Relaxed point defects in CuGeAsTe (R3m)

Each is one defect in a periodic cell, named by the atoms that it adds and removes. Nearby atoms may have rearranged, and its site needn't be the most stable one. Unless it was free, the lattice is the bulk crystal's, which may come from another functional.

One interstitial N atom (As16Cu16Ge16NTe16), relaxed in r2SCAN+rVV10 with the lattice free:
65
Lattice="-8.1239 -4.7985 -6.6853 -0.0081 -9.5453 6.6576 -8.1323 4.7942 6.6988" pbc="T T T"
As -8.075 -4.534 -4.313
Ge -6.167 -5.982 -3.392
Ge -10.057 -5.644 -3.323
Te -8.175 -9.525 -0.879
Te -6.124 -5.951 -0.787
Te -4.079 -2.377 -0.761
Te -12.231 -2.348 -0.762
Te -10.196 -5.873 -0.722
Te -8.133 -2.335 -0.749
Cu -8.152 -14.304 0.005
Cu -6.159 -10.738 -0.044
Cu -8.17 -7.162 -0.045
Cu -4.114 -7.215 -0.032
Cu -6.118 -3.59 0.011
Cu -10.184 -3.514 0.026
Cu -12.209 0.015 0.047
Cu -8.13 0.028 0.05
Cu -4.052 -0.008 0.031
As -1.931 -3.883 2.118
As -10.164 -10.703 2.322
As -6.092 -10.68 2.305
As -12.192 -7.175 2.321
As -8.15 -7.175 2.297
As -4.094 -7.207 2.314
As -14.271 -3.625 2.343
As -10.179 -3.579 2.341
As -6.092 -3.615 2.349
As -12.231 -0.004 2.383
As -8.127 0.012 2.384
As -4.081 0.08 2.374
N -1.305 -2.414 2.831
Ge -8.094 -11.795 3.304
Ge -10.169 -8.347 3.292
Ge -6.11 -8.347 3.281
Ge -4.048 -4.854 3.266
Ge -12.227 -4.783 3.276
Ge -8.138 -4.795 3.268
Ge -10.178 -1.212 3.284
Ge -6.091 -1.203 3.312
Ge -8.131 2.387 3.369
Te -14.247 -8.329 5.893
Te -10.18 -8.34 5.897
Te -6.092 -8.349 5.885
Te -2.056 -8.312 5.884
Te -12.225 -4.781 5.88
Te -8.139 -4.807 5.867
Te -4.09 -4.736 5.884
Te -10.178 -1.278 5.857
Te -6.127 -1.158 5.915
Te -8.169 2.448 5.974
Cu -10.193 1.101 6.479
Cu -10.187 -5.973 6.693
Cu -6.098 -5.984 6.68
Cu -2.052 -5.939 6.668
Cu -8.122 -2.45 6.656
Cu -4.084 -2.367 6.669
Cu -6.128 1.209 6.692
As -10.174 -5.988 9.034
As -6.093 -5.979 9.021
As -8.081 -2.548 8.999
Ge -8.106 -0.219 9.901
Ge -12.216 -7.156 9.987
Ge -4.07 -7.123 9.977
Ge -10.182 -3.622 9.98
Ge -6.059 -3.638 9.982
